Relaxed structures: Fm-3m Ac(110) on Pm-3m SrZrO3(100)

3 cells of Ac(110) on 4 of SrZrO3(100), with [001] along [011]; the film is strained by +3.5% and −2.4% in the plane and −1.6% along its normal. The learned potential PET-MAD placed the film on the substrate, for up to three pairs of terminations. DFT then relaxed up to 6 Å on each side of the interface, with the rest of the substrate held and the rest of the film rigid, and the same atoms of each slab alone.

The interface (Ac18O60Sr20Zr20), relaxed in r2SCAN+rVV10:
118
Lattice="4.1398 4.1398 0 -8.2797 8.2797 0 0 0 43.2" pbc="T T F"
O 2.052 2.053 6.648
O -2.088 6.193 6.648
O 2.052 6.193 6.648
O -2.088 10.333 6.648
Sr 0.012 0.011 6.959
Sr -4.128 4.151 6.959
Sr 0.012 4.151 6.959
Sr -4.128 8.29 6.959
O -0.002 2.063 8.73
Zr 2.069 2.069 8.673
O -2.073 4.137 8.73
O 2.067 4.137 8.73
O -4.142 6.203 8.73
Zr -2.071 6.209 8.673
O -0.002 6.203 8.73
Zr 2.069 6.209 8.673
O -6.213 8.277 8.73
O -2.073 8.277 8.73
O -4.142 10.342 8.73
Zr -2.071 10.349 8.673
O 2.069 2.069 10.805
O -2.07 6.209 10.805
O 2.069 6.209 10.805
O -2.07 10.348 10.805
Sr 0 4.137 10.866
Sr -4.14 8.277 10.866
Sr 0 8.277 10.866
Sr -4.14 12.417 10.866
Zr -2.07 2.07 12.861
O 0 2.07 12.861
Zr 2.07 2.07 12.861
O -2.07 4.14 12.861
O 2.07 4.14 12.861
Zr -6.21 6.21 12.861
O -4.14 6.21 12.861
Zr -2.07 6.21 12.861
O 0 6.21 12.861
O -6.21 8.28 12.861
O -2.07 8.28 12.861
O -4.14 10.35 12.861
Sr 0 0 14.931
O -2.07 2.07 14.931
O 2.07 2.07 14.931
Sr -4.14 4.14 14.931
Sr 0 4.14 14.931
O -6.21 6.21 14.931
O -2.07 6.21 14.931
Sr -4.14 8.28 14.931
Zr -2.07 2.07 17.001
O 0 2.07 17.001
Zr 2.07 2.07 17.001
O -2.07 4.14 17.001
O 2.07 4.14 17.001
Zr -6.21 6.21 17.001
O -4.14 6.21 17.001
Zr -2.07 6.21 17.001
O 0 6.21 17.001
O -6.21 8.28 17.001
O -2.07 8.28 17.001
O -4.14 10.35 17.001
Sr 0 0 19.071
O -2.07 2.07 19.071
O 2.07 2.07 19.071
Sr -4.14 4.14 19.071
Sr 0 4.14 19.071
O -6.21 6.21 19.071
O -2.07 6.21 19.071
Sr -4.14 8.28 19.071
O -2.545 8.268 21.021
O 0.001 1.642 21.117
Zr -2.084 2.089 21.137
O -1.602 4.161 21.143
O 1.651 4.155 21.128
O -4.136 5.742 21.149
Zr -2.074 6.211 21.12
O 0 6.676 21.139
Zr -6.209 10.336 21.118
Zr -2.065 10.314 21.145
O -4.137 10.776 21.145
O -5.788 8.261 21.216
Sr 4.034 4.157 23.121
O -2.025 2.148 23.213
O 2.034 2.204 23.174
Sr 0.044 4.049 23.173
O -2.085 6.417 23.198
Sr -0.048 8.239 23.22
Sr -4.072 8.284 23.162
O -2.064 10.031 23.217
O -6.64 8.238 25.002
O -0.035 5.746 25.144
O 2.374 4.123 25.209
Zr -2.07 6.207 25.244
O -4.126 6.673 25.215
Zr -6.202 10.287 25.196
O -0.017 2.37 25.308
Zr -6.142 6.188 25.289
Zr 2.004 6.224 25.306
O -4.149 9.959 25.3
O -2.502 4.166 25.394
O -1.632 8.261 25.547
Ac -4.149 12.398 27.083
Ac -0.085 4.137 27.288
Ac -3.889 8.245 27.381
Ac -4.13 4.146 27.845
Ac 2.346 5.932 29.69
Ac -6.456 6.533 29.653
Ac -6.156 10.333 30.452
Ac -0.69 4.855 31.232
Ac -3.309 7.482 31.236
Ac -1.288 1.32 33.165
Ac -4.048 4.08 33.165
Ac -6.808 6.84 33.165
Ac -0.596 4.773 35.122
Ac -3.356 7.533 35.122
Ac -6.116 10.293 35.122
Ac -1.282 1.328 36.916
Ac -4.042 4.088 36.916
Ac -6.802 6.848 36.916

The strained slab of Fm-3m Ac(110) alone (Ac18), relaxed in r2SCAN+rVV10:
18
Lattice="4.1398 4.1398 0 -8.2797 8.2797 0 0 0 22.4" pbc="T T F"
Ac -0.667 4.815 6.301
Ac -3.427 7.574 6.302
Ac -6.187 10.334 6.302
Ac -1.356 1.362 8.236
Ac -4.116 4.122 8.236
Ac -6.876 6.882 8.237
Ac -0.663 4.808 10.101
Ac -3.423 7.567 10.102
Ac -6.182 10.327 10.101
Ac -1.347 1.349 12.129
Ac -4.106 4.109 12.129
Ac -6.866 6.868 12.129
Ac -0.655 4.802 14.086
Ac -3.415 7.561 14.086
Ac -6.175 10.321 14.086
Ac -1.341 1.356 15.879
Ac -4.1 4.116 15.879
Ac -6.86 6.876 15.879

The interface (Ac18O60Sr20Zr20), relaxed in r2SCAN+rVV10:
118
Lattice="4.1398 4.1398 0 -8.2797 8.2797 0 0 0 43.2" pbc="T T F"
O 0.002 2.064 6.601
O -2.065 4.136 6.6
O 2.075 4.136 6.6
O -4.138 6.204 6.601
Zr -2.072 6.205 6.587
O 0.002 6.204 6.601
Zr 2.068 6.205 6.587
O -6.204 8.276 6.6
O -2.064 8.276 6.6
Zr -6.212 10.345 6.587
O -4.138 10.344 6.601
Zr -2.072 10.345 6.587
Sr -0.008 4.134 8.421
Sr 4.132 4.134 8.421
Sr -4.148 8.274 8.421
Sr -0.008 8.274 8.421
O -2.065 2.068 8.541
O -6.205 6.208 8.541
O -2.065 6.208 8.541
O -6.205 10.348 8.541
Zr -2.069 2.069 10.632
O 0.004 2.07 10.627
Zr 2.07 2.069 10.632
O -2.056 4.139 10.629
O 2.084 4.139 10.629
Zr -6.209 6.209 10.632
O -4.136 6.21 10.627
Zr -2.069 6.209 10.632
O 0.004 6.21 10.627
O -6.196 8.279 10.629
O -2.056 8.279 10.629
O -4.136 10.35 10.627
Sr 0 0 12.678
O -2.07 2.07 12.678
O 2.07 2.07 12.678
Sr -4.14 4.14 12.678
Sr 0 4.14 12.678
O -6.21 6.21 12.678
O -2.07 6.21 12.678
Sr -4.14 8.28 12.678
Zr -2.07 2.07 14.748
O 0 2.07 14.748
Zr 2.07 2.07 14.748
O -2.07 4.14 14.748
O 2.07 4.14 14.748
Zr -6.21 6.21 14.748
O -4.14 6.21 14.748
Zr -2.07 6.21 14.748
O 0 6.21 14.748
O -6.21 8.28 14.748
O -2.07 8.28 14.748
O -4.14 10.35 14.748
Sr 0 0 16.818
O -2.07 2.07 16.818
O 2.07 2.07 16.818
Sr -4.14 4.14 16.818
Sr 0 4.14 16.818
O -6.21 6.21 16.818
O -2.07 6.21 16.818
Sr -4.14 8.28 16.818
Zr -2.07 2.07 18.888
O 0 2.07 18.888
Zr 2.07 2.07 18.888
O -2.07 4.14 18.888
O 2.07 4.14 18.888
Zr -6.21 6.21 18.888
O -4.14 6.21 18.888
Zr -2.07 6.21 18.888
O 0 6.21 18.888
O -6.21 8.28 18.888
O -2.07 8.28 18.888
O -4.14 10.35 18.888
Sr 0.028 0.093 20.864
Sr -0.105 4.084 20.878
Sr -4.091 4.229 20.897
Sr -4.244 8.259 20.904
O -6.334 10.13 20.912
O -1.939 2.266 20.956
O -2.157 6.019 20.999
O -5.968 6.272 20.974
O 1.648 4.152 22.676
O -4.137 10.761 22.673
O -2.542 8.275 22.819
O 0.015 6.683 22.87
Zr 2.049 6.128 23.011
Zr -6.156 10.339 22.984
Zr -2.104 10.283 23.045
O -0.012 1.755 23.07
Zr -1.994 6.251 23.079
O -5.894 8.263 23.156
O -1.751 4.158 23.31
O -4.153 5.896 23.318
Sr -4.122 12.314 24.746
O 2.242 2.487 24.918
Sr 0.162 3.821 24.911
Sr -3.784 4.061 24.921
Sr -4.112 8.11 24.9
O 1.948 5.817 25.089
O -1.856 6.656 25.123
O -2.623 10.261 25.089
Ac -1.425 6.78 27.524
Ac 2.1 5.248 27.58
Ac -2.898 10.278 27.575
Ac -6.774 9.633 29.413
Ac -1.237 3.943 29.769
Ac -4.18 6.801 29.761
Ac 2.213 4.673 31.53
Ac -0.623 7.359 31.474
Ac -3.325 10.17 31.554
Ac -1.232 3.92 33.551
Ac -3.992 6.68 33.551
Ac -6.752 9.44 33.551
Ac 2.22 4.613 35.509
Ac -0.54 7.373 35.509
Ac -3.3 10.133 35.509
Ac -1.226 3.928 37.302
Ac -3.986 6.688 37.302
Ac -6.746 9.447 37.302
